Relaxed surfaces of RuP3 (Im-3)

Miller indices refer to the conventional cell with roughly a = 8.0 Å. A slab's termination, or an adsorbate's site, needn't be the most stable one. Unless it was free, the lattice is the bulk crystal's, which may come from another functional.

A (100) slab (36 P and 12 Ru atoms), relaxed in r2SCAN:
48
Lattice="8.0314 0 0 0 8.0314 0 0 0 26.467" pbc="T T F"
P 2.764 0 8.104
P 5.268 0 8.104
P 0 2.914 8.501
P 0 5.118 8.502
P 2.941 4.016 8.793
P 5.091 4.016 8.793
Ru 1.995 1.965 9.151
Ru 6.036 1.965 9.151
Ru 1.996 6.067 9.152
Ru 6.036 6.067 9.152
P 4.016 1.173 10.131
P 4.016 6.86 10.131
P 1.089 0 10.163
P 6.942 0 10.163
P 1.166 2.871 11.213
P 6.865 2.871 11.213
P 1.166 5.16 11.213
P 6.865 5.16 11.213
P 4.016 1.159 12.401
P 4.016 6.872 12.401
P 1.121 0 12.458
P 6.91 0 12.458
Ru 2.008 2.008 13.234
Ru 6.024 2.008 13.234
Ru 2.008 6.024 13.234
Ru 6.024 6.024 13.234
P 2.895 4.016 14.009
P 5.137 4.016 14.009
P 0 2.856 14.066
P 0 5.175 14.066
P 2.849 1.144 15.254
P 5.182 1.144 15.254
P 2.849 6.887 15.254
P 5.182 6.887 15.254
P 0 2.843 16.336
P 2.927 4.015 16.304
P 5.105 4.015 16.304
P 0 5.187 16.336
Ru 2.02 2.05 17.316
Ru 6.011 2.05 17.316
Ru 2.02 5.98 17.315
Ru 6.011 5.98 17.315
P 1.075 0 17.674
P 6.956 0 17.674
P 4.016 1.102 17.966
P 4.016 6.929 17.965
P 1.252 4.016 18.363
P 6.779 4.016 18.363

A (100) slab (36 P and 12 Ru atoms), relaxed in r2SCAN with the first 16 atoms held:
48
Lattice="8.0314 0 0 0 8.0314 0 0 0 25.3504" pbc="T T F"
P 4.016 1.149 11.226
P 4.016 6.882 11.226
P 1.117 0 11.259
P 6.915 0 11.259
Ru 2.008 2.008 12.117
Ru 6.024 2.008 12.117
Ru 2.008 6.024 12.117
Ru 6.024 6.024 12.117
P 0 2.866 13.008
P 2.899 4.016 12.975
P 5.132 4.016 12.975
P 0 5.165 13.008
P 2.866 1.117 14.125
P 5.165 1.117 14.125
P 2.866 6.915 14.125
P 5.165 6.915 14.125
P 0 2.888 7.377
P 0 5.143 7.377
P 2.941 4.016 7.765
P 5.09 4.016 7.765
Ru 1.959 2.04 8.107
Ru 6.073 2.04 8.107
Ru 1.959 5.992 8.107
Ru 6.073 5.992 8.107
P 1.114 0 8.998
P 6.917 0 8.998
P 4.016 1.12 8.981
P 4.016 6.911 8.981
P 1.169 2.874 10.101
P 6.862 2.874 10.101
P 1.169 5.158 10.101
P 6.862 5.158 10.101
P 0 2.875 15.267
P 2.908 4.016 15.275
P 5.123 4.016 15.275
P 0 5.157 15.267
Ru 2.037 1.976 16.23
Ru 5.994 1.976 16.23
Ru 2.037 6.056 16.23
Ru 5.994 6.056 16.23
P 1.081 0 16.536
P 6.95 0 16.536
P 4.016 1.094 16.792
P 4.016 6.937 16.792
P 1.103 2.951 18.114
P 6.929 2.951 18.114
P 1.103 5.08 18.114
P 6.929 5.08 18.114
